Relaxed structures: P-6m2 NbN(10-10) on Amm2 KNbO3(100)

4 cells of NbN(10-10) on 2 of KNbO3(100), with [1-210] along [010]; the film is strained by −0.8% and −3.6% in the plane and +1.3% along its normal. The learned potential PET-MAD placed the film on the substrate, for up to three pairs of terminations. DFT then relaxed up to 6 Å on each side of the interface, with the rest of the substrate held and the rest of the film rigid, and the same atoms of each slab alone.

The interface (10 K, 20 N, 30 Nb and 30 O atoms), relaxed in r2SCAN+rVV10:
90
Lattice="-4.0121 4.025 0 -4.038 -4.025 0 0 0 48" pbc="T T F"
K -3.964 0.061 7.226
O -5.939 2.098 7.323
Nb -2.054 -2.048 9.077
O -4.005 -1.91 9.198
O -5.933 0.022 9.202
O -1.949 0.147 9.217
O -3.867 2.069 9.218
Nb -2.005 2.011 9.489
O -5.977 -1.949 11.331
K -8.046 0.001 11.284
K -4.016 0.008 11.311
O -5.964 2.078 11.388
Nb -2.086 -2.08 13.331
O -3.967 -1.966 13.331
O -5.991 0.064 13.331
O -1.966 0.064 13.331
Nb -2.074 1.945 13.331
O -3.954 2.059 13.331
O -5.982 -1.951 15.314
O -1.957 -1.951 15.314
K -4.038 -0.013 15.314
K -0.013 -0.013 15.314
Nb -2.086 -2.08 17.297
O -3.967 -1.966 17.297
O -5.991 0.064 17.297
O -1.966 0.064 17.297
Nb -2.074 1.945 17.297
O -3.954 2.059 17.297
O -5.982 -1.951 19.279
O -1.957 -1.951 19.279
K -4.038 -0.013 19.279
K -0.013 -0.013 19.279
Nb -2.086 -2.08 21.262
O -3.967 -1.966 21.262
O -5.991 0.064 21.262
O -1.966 0.064 21.262
Nb -2.074 1.945 21.262
O -3.954 2.059 21.262
O -1.977 -1.97 23.288
K -4.04 -0.015 23.293
K -0.006 -0.006 23.261
O -6.013 -1.981 23.352
Nb -2.044 -2.038 25.128
Nb -2.052 1.966 25.307
O -3.924 -1.96 25.35
O -1.926 0.042 25.361
O -5.985 0.108 25.35
O -3.977 2.1 25.361
K -4.002 -3.989 27.212
O -5.961 -1.929 27.334
Nb -5.948 -1.916 29.206
N -3.933 -1.92 29.679
N -5.946 0.099 29.679
N -1.912 0.095 29.681
N -3.924 2.114 29.681
Nb -1.923 -1.916 30.367
Nb -3.942 -3.928 30.459
Nb -3.929 0.097 30.494
N -2.954 -2.943 32.147
N -0.892 -0.888 32.147
N -4.878 -0.849 32.237
N -2.98 1.042 32.237
Nb -4.957 -2.91 33.02
Nb -6.938 -0.923 33.02
Nb -2.929 -0.906 33.056
Nb -4.928 1.099 33.056
N -3.935 -1.916 34.757
N -5.941 0.096 34.757
N -1.916 0.096 34.757
N -3.922 2.109 34.757
Nb -3.944 -3.928 35.63
Nb -5.95 -1.915 35.63
Nb -1.925 -1.915 35.63
Nb -3.931 0.097 35.63
N -2.936 -2.92 37.344
N -4.942 -0.907 37.344
N -0.917 -0.907 37.344
N -2.924 1.105 37.344
Nb -4.949 -2.92 38.224
Nb -6.955 -0.908 38.224
Nb -2.93 -0.908 38.224
Nb -4.936 1.105 38.224
N -3.938 -1.914 39.907
N -5.944 0.098 39.907
N -1.919 0.098 39.907
N -3.925 2.111 39.907
Nb -3.942 -3.922 40.807
Nb -5.948 -1.91 40.807
Nb -1.923 -1.91 40.807
Nb -3.929 0.103 40.807

The strained slab of P-6m2 NbN(10-10) alone (20 N and 20 Nb atoms), relaxed in r2SCAN+rVV10:
40
Lattice="-4.0121 4.025 0 -4.038 -4.025 0 0 0 25.6" pbc="T T F"
N -3.936 -1.918 7.286
N -5.942 0.094 7.286
N -1.918 0.094 7.286
N -3.924 2.107 7.285
Nb -3.943 -3.929 7.918
Nb -5.949 -1.916 7.918
Nb -1.924 -1.916 7.918
Nb -3.93 0.096 7.918
N -2.933 -2.922 9.684
N -4.939 -0.909 9.684
N -0.914 -0.909 9.684
N -2.92 1.103 9.684
Nb -4.945 -2.922 10.548
Nb -6.951 -0.91 10.548
Nb -2.926 -0.91 10.548
Nb -4.932 1.103 10.548
N -3.937 -1.915 12.264
N -5.943 0.098 12.264
N -1.918 0.098 12.264
N -3.924 2.11 12.264
Nb -3.946 -3.926 13.138
Nb -5.952 -1.914 13.138
Nb -1.927 -1.914 13.138
Nb -3.933 0.099 13.138
N -2.938 -2.919 14.852
N -4.944 -0.906 14.852
N -0.919 -0.906 14.852
N -2.925 1.106 14.852
Nb -4.95 -2.919 15.732
Nb -6.957 -0.906 15.732
Nb -2.932 -0.906 15.732
Nb -4.938 1.106 15.732
N -3.94 -1.913 17.415
N -5.946 0.1 17.415
N -1.921 0.1 17.415
N -3.927 2.112 17.415
Nb -3.944 -3.921 18.315
Nb -5.95 -1.908 18.315
Nb -1.925 -1.908 18.315
Nb -3.931 0.104 18.315
